Relaxed structures: Cu(111) on La2SiO5(−101) (X1 oxyorthosilicate structure)

The metal film is strained to fit the substrate, and the learned potential PET-MAD placed it. DFT then relaxed the substrate's upper half and the film's two nearest planes, with the rest of the film rigid.

The substrate's slab alone (32 La, 80 O and 16 Si atoms), relaxed in r2SCAN+rVV10:
128
Lattice="-9.7047 0 0 0 -14.9259 0 0 0 30.8352" pbc="T T F"
O -1.15 -14.309 5.5
O -1.15 -6.846 5.5
O -4.599 -11.032 5.762
O -4.599 -3.569 5.762
O -7.136 -12.188 5.928
O -7.136 -4.725 5.928
O -2.465 -9.327 6.047
O -2.465 -1.864 6.047
O -7.154 -8.383 6.165
O -7.154 -0.92 6.165
La -8.573 -14.021 6.425
La -2.511 -12.241 6.361
La -8.573 -6.558 6.425
La -2.511 -4.778 6.361
Si -1.699 -8 6.542
Si -1.699 -0.537 6.542
Si -5.698 -11.859 6.633
Si -5.698 -4.396 6.633
La -4.842 -8.775 6.825
La -4.842 -1.312 6.825
La -8.412 -10.226 6.858
La -8.412 -2.763 6.858
O -0.263 -12.048 7.126
O -0.263 -4.585 7.126
O -4.922 -13.15 7.206
O -4.922 -5.688 7.206
O -0.341 -8.408 7.402
O -0.341 -0.945 7.402
O -2.771 -14.604 7.454
O -2.771 -7.141 7.454
O -6.142 -10.715 7.765
O -6.142 -3.252 7.765
O -2.663 -11.723 8.635
O -2.663 -4.26 8.635
O -8.469 -13.94 8.927
O -6.057 -7.782 8.937
O -8.469 -6.477 8.927
O -6.057 -0.319 8.937
O -3.936 -9.323 9.116
O -3.936 -1.86 9.116
O -8.627 -10.262 9.195
O -8.627 -2.799 9.195
La -3.975 -13.834 9.443
La -3.975 -6.371 9.443
La -0.358 -12.128 9.576
La -0.358 -4.665 9.576
Si -3.194 -10.608 9.734
Si -3.194 -3.145 9.734
Si -7.126 -14.349 9.789
Si -7.126 -6.886 9.789
La -0.274 -8.389 9.946
La -0.274 -0.925 9.946
La -6.351 -10.037 10.086
La -6.351 -2.574 10.086
O -1.666 -13.981 10.34
O -1.666 -6.518 10.34
O -6.379 -13.057 10.385
O -6.379 -5.595 10.385
O -4.241 -11.471 10.637
O -1.83 -10.223 10.556
O -4.241 -4.008 10.637
O -1.83 -2.76 10.556
O -7.688 -7.971 10.896
O -7.688 -0.508 10.896
O -4.089 -14.449 11.827
O -4.09 -6.989 11.823
O -7.572 -10.926 12.093
O -7.57 -3.471 12.091
O -0.278 -12.166 12.178
O -0.277 -4.711 12.164
O -5.44 -9.338 12.338
O -5.431 -1.88 12.337
O -0.437 -8.415 12.381
O -0.441 -0.955 12.376
La -5.46 -12.362 12.636
La -5.458 -4.896 12.631
La -1.824 -14.009 12.781
La -1.83 -6.544 12.772
Si -4.678 -8.055 12.933
Si -4.678 -0.592 12.933
Si -8.619 -11.782 13.002
Si -8.62 -4.332 12.991
La -1.749 -2.804 13.146
La -1.747 -10.267 13.151
La -7.835 -8.553 13.273
La -7.837 -1.106 13.279
O -3.18 -12.137 13.53
O -3.186 -4.674 13.52
O -7.88 -13.069 13.619
O -7.882 -5.623 13.604
O -5.752 -14.614 13.772
O -3.346 -8.472 13.807
O -5.744 -7.146 13.775
O -3.344 -1.002 13.809
O -9.146 -10.665 14.1
O -9.151 -3.222 14.091
O -5.666 -4.226 14.949
O -5.664 -11.679 14.951
O -1.76 -13.99 15.338
O -9.037 -7.786 15.287
O -1.768 -6.526 15.308
O -9.053 -0.357 15.254
O -6.881 -9.238 15.511
O -6.892 -1.797 15.515
O -1.831 -10.342 15.608
O -1.845 -2.896 15.592
La -6.974 -13.623 15.899
La -3.394 -12.173 15.868
La -6.958 -6.168 15.893
La -3.396 -4.709 15.859
Si -6.11 -10.536 16.081
Si -6.11 -3.085 16.085
Si -0.402 -14.428 16.186
Si -0.414 -6.917 16.18
La -3.24 -8.375 16.302
La -3.241 -0.915 16.302
La -9.298 -10.122 16.374
La -9.308 -2.725 16.371
O -4.655 -14.011 16.554
O -4.66 -6.552 16.558
O -9.314 -13.128 16.703
O -9.368 -5.58 16.67
O -4.676 -10.21 16.794
O -4.675 -2.753 16.788
O -7.213 -11.362 16.95
O -7.197 -3.924 16.959
O -0.965 -8.061 17.23
O -0.959 -0.655 17.221

The substrate's slab alone (32 La, 80 O and 16 Si atoms), relaxed in r2SCAN+rVV10:
128
Lattice="-9.7047 0 0 0 -14.9259 0 0 0 30.8352" pbc="T T F"
O -1.15 -14.309 5.5
O -1.15 -6.846 5.5
O -4.599 -11.032 5.762
O -4.599 -3.569 5.762
O -7.136 -12.188 5.928
O -7.136 -4.725 5.928
O -2.465 -9.327 6.047
O -2.465 -1.864 6.047
O -7.154 -8.383 6.165
O -7.154 -0.92 6.165
La -8.573 -14.021 6.425
La -2.511 -12.241 6.361
La -8.573 -6.558 6.425
La -2.511 -4.778 6.361
Si -1.699 -8 6.542
Si -1.699 -0.537 6.542
Si -5.698 -11.859 6.633
Si -5.698 -4.396 6.633
La -4.842 -8.775 6.825
La -4.842 -1.312 6.825
La -8.412 -10.226 6.858
La -8.412 -2.763 6.858
O -0.263 -12.048 7.126
O -0.263 -4.585 7.126
O -4.922 -13.15 7.206
O -4.922 -5.688 7.206
O -0.341 -8.408 7.402
O -0.341 -0.945 7.402
O -2.771 -14.604 7.454
O -2.771 -7.141 7.454
O -6.142 -10.715 7.765
O -6.142 -3.252 7.765
O -2.663 -11.723 8.635
O -2.663 -4.26 8.635
O -8.469 -13.94 8.927
O -6.057 -7.782 8.937
O -8.469 -6.477 8.927
O -6.057 -0.319 8.937
O -3.936 -9.323 9.116
O -3.936 -1.86 9.116
O -8.627 -10.262 9.195
O -8.627 -2.799 9.195
La -3.975 -13.834 9.443
La -3.975 -6.371 9.443
La -0.358 -12.128 9.576
La -0.358 -4.665 9.576
Si -3.194 -10.608 9.734
Si -3.194 -3.145 9.734
Si -7.126 -14.349 9.789
Si -7.126 -6.886 9.789
La -0.274 -8.389 9.946
La -0.274 -0.925 9.946
La -6.351 -10.037 10.086
La -6.351 -2.574 10.086
O -1.666 -13.981 10.34
O -1.666 -6.518 10.34
O -6.379 -13.057 10.385
O -6.379 -5.595 10.385
O -4.241 -11.471 10.637
O -1.83 -10.223 10.556
O -4.241 -4.008 10.637
O -1.83 -2.76 10.556
O -7.688 -7.971 10.896
O -7.688 -0.508 10.896
O -4.089 -14.449 11.826
O -4.089 -6.986 11.826
O -7.572 -10.929 12.092
O -7.572 -3.466 12.092
O -0.278 -12.168 12.171
O -0.278 -4.705 12.171
O -5.435 -9.34 12.337
O -5.435 -1.877 12.337
O -0.44 -8.415 12.378
O -0.44 -0.952 12.378
La -5.459 -12.361 12.633
La -5.459 -4.898 12.633
La -1.827 -14.007 12.777
La -1.827 -6.544 12.777
Si -4.678 -8.054 12.933
Si -4.678 -0.591 12.933
Si -8.62 -11.788 12.997
Si -8.62 -4.325 12.997
La -1.749 -10.266 13.149
La -1.749 -2.803 13.149
La -7.837 -8.56 13.277
La -7.837 -1.097 13.277
O -3.185 -12.134 13.524
O -3.185 -4.671 13.524
O -7.882 -13.077 13.611
O -7.882 -5.614 13.611
O -5.749 -14.61 13.773
O -3.345 -8.468 13.808
O -5.749 -7.147 13.773
O -3.345 -1.005 13.808
O -9.149 -10.674 14.097
O -9.149 -3.211 14.097
O -5.667 -11.682 14.95
O -5.667 -4.219 14.95
O -1.767 -13.987 15.321
O -9.047 -7.803 15.27
O -1.767 -6.524 15.321
O -9.047 -0.34 15.27
O -6.887 -9.245 15.511
O -6.887 -1.782 15.511
O -1.838 -10.35 15.602
O -1.838 -2.887 15.602
La -6.971 -13.622 15.895
La -3.399 -12.17 15.861
La -6.971 -6.159 15.895
La -3.399 -4.707 15.861
Si -6.112 -10.538 16.082
Si -6.112 -3.075 16.082
Si -0.411 -14.401 16.181
Si -0.411 -6.938 16.181
La -3.242 -8.373 16.301
La -3.242 -0.91 16.301
La -9.305 -10.156 16.373
La -9.305 -2.693 16.373
O -4.661 -14.011 16.554
O -4.661 -6.548 16.554
O -9.342 -13.078 16.677
O -9.342 -5.615 16.677
O -4.676 -10.21 16.789
O -4.676 -2.748 16.789
O -7.208 -11.369 16.953
O -7.208 -3.906 16.953
O -0.965 -8.084 17.226
O -0.965 -0.621 17.226

The strained film alone (104 Cu atoms), relaxed in r2SCAN+rVV10:
104
Lattice="-9.7047 0 0 0 -14.9259 0 0 0 30.8352" pbc="T T F"
Cu -2.446 -14.486 19.372
Cu -9.538 -13.912 19.372
Cu -6.925 -13.338 19.372
Cu -4.312 -12.764 19.372
Cu -1.7 -12.19 19.372
Cu -8.791 -11.616 19.372
Cu -6.179 -11.042 19.372
Cu -3.566 -10.468 19.372
Cu -0.953 -9.893 19.372
Cu -8.045 -9.319 19.372
Cu -5.432 -8.745 19.372
Cu -2.819 -8.171 19.372
Cu -0.207 -7.597 19.372
Cu -7.298 -7.023 19.372
Cu -4.686 -6.449 19.372
Cu -2.073 -5.875 19.372
Cu -9.165 -5.301 19.372
Cu -6.552 -4.727 19.372
Cu -3.939 -4.153 19.372
Cu -1.326 -3.579 19.372
Cu -8.418 -3.005 19.372
Cu -5.805 -2.43 19.372
Cu -3.193 -1.856 19.372
Cu -0.58 -1.282 19.372
Cu -7.672 -0.708 19.372
Cu -5.059 -0.134 19.372
Cu -6.472 -14.798 21.395
Cu -3.859 -14.224 21.395
Cu -1.247 -13.65 21.395
Cu -8.339 -13.076 21.395
Cu -5.726 -12.502 21.395
Cu -3.113 -11.928 21.395
Cu -0.5 -11.354 21.395
Cu -7.592 -10.78 21.395
Cu -4.979 -10.206 21.395
Cu -2.366 -9.632 21.395
Cu -9.458 -9.058 21.395
Cu -6.846 -8.484 21.395
Cu -4.233 -7.91 21.395
Cu -1.62 -7.336 21.395
Cu -8.712 -6.762 21.395
Cu -6.099 -6.187 21.395
Cu -3.486 -5.613 21.395
Cu -0.873 -5.039 21.395
Cu -7.965 -4.465 21.395
Cu -5.353 -3.891 21.395
Cu -2.74 -3.317 21.395
Cu -0.127 -2.743 21.395
Cu -7.219 -2.169 21.395
Cu -4.606 -1.595 21.395
Cu -1.993 -1.021 21.395
Cu -9.085 -0.447 21.395
Cu -7.888 -14.531 23.428
Cu -5.276 -13.957 23.428
Cu -2.663 -13.383 23.428
Cu -0.05 -12.809 23.428
Cu -7.142 -12.235 23.428
Cu -4.529 -11.661 23.428
Cu -1.916 -11.086 23.428
Cu -9.008 -10.512 23.428
Cu -6.396 -9.938 23.428
Cu -3.783 -9.364 23.428
Cu -1.17 -8.79 23.428
Cu -8.262 -8.216 23.428
Cu -5.649 -7.642 23.428
Cu -3.036 -7.068 23.428
Cu -0.423 -6.494 23.428
Cu -7.515 -5.92 23.428
Cu -4.902 -5.346 23.428
Cu -2.29 -4.772 23.428
Cu -9.382 -4.198 23.428
Cu -6.769 -3.624 23.428
Cu -4.156 -3.049 23.428
Cu -1.543 -2.475 23.428
Cu -8.635 -1.901 23.428
Cu -6.022 -1.327 23.428
Cu -3.409 -0.753 23.428
Cu -0.797 -0.179 23.428
Cu -2.29 -14.722 25.484
Cu -9.382 -14.148 25.484
Cu -6.769 -13.574 25.484
Cu -4.156 -13 25.484
Cu -1.543 -12.426 25.484
Cu -8.635 -11.852 25.484
Cu -6.022 -11.278 25.484
Cu -3.409 -10.704 25.484
Cu -0.797 -10.13 25.484
Cu -7.888 -9.556 25.484
Cu -5.276 -8.982 25.484
Cu -2.663 -8.407 25.484
Cu -0.05 -7.833 25.484
Cu -7.142 -7.259 25.484
Cu -4.529 -6.685 25.484
Cu -1.916 -6.111 25.484
Cu -9.008 -5.537 25.484
Cu -6.396 -4.963 25.484
Cu -3.783 -4.389 25.484
Cu -1.17 -3.815 25.484
Cu -8.262 -3.241 25.484
Cu -5.649 -2.667 25.484
Cu -3.036 -2.093 25.484
Cu -0.423 -1.519 25.484
Cu -7.515 -0.945 25.484
Cu -4.902 -0.37 25.484
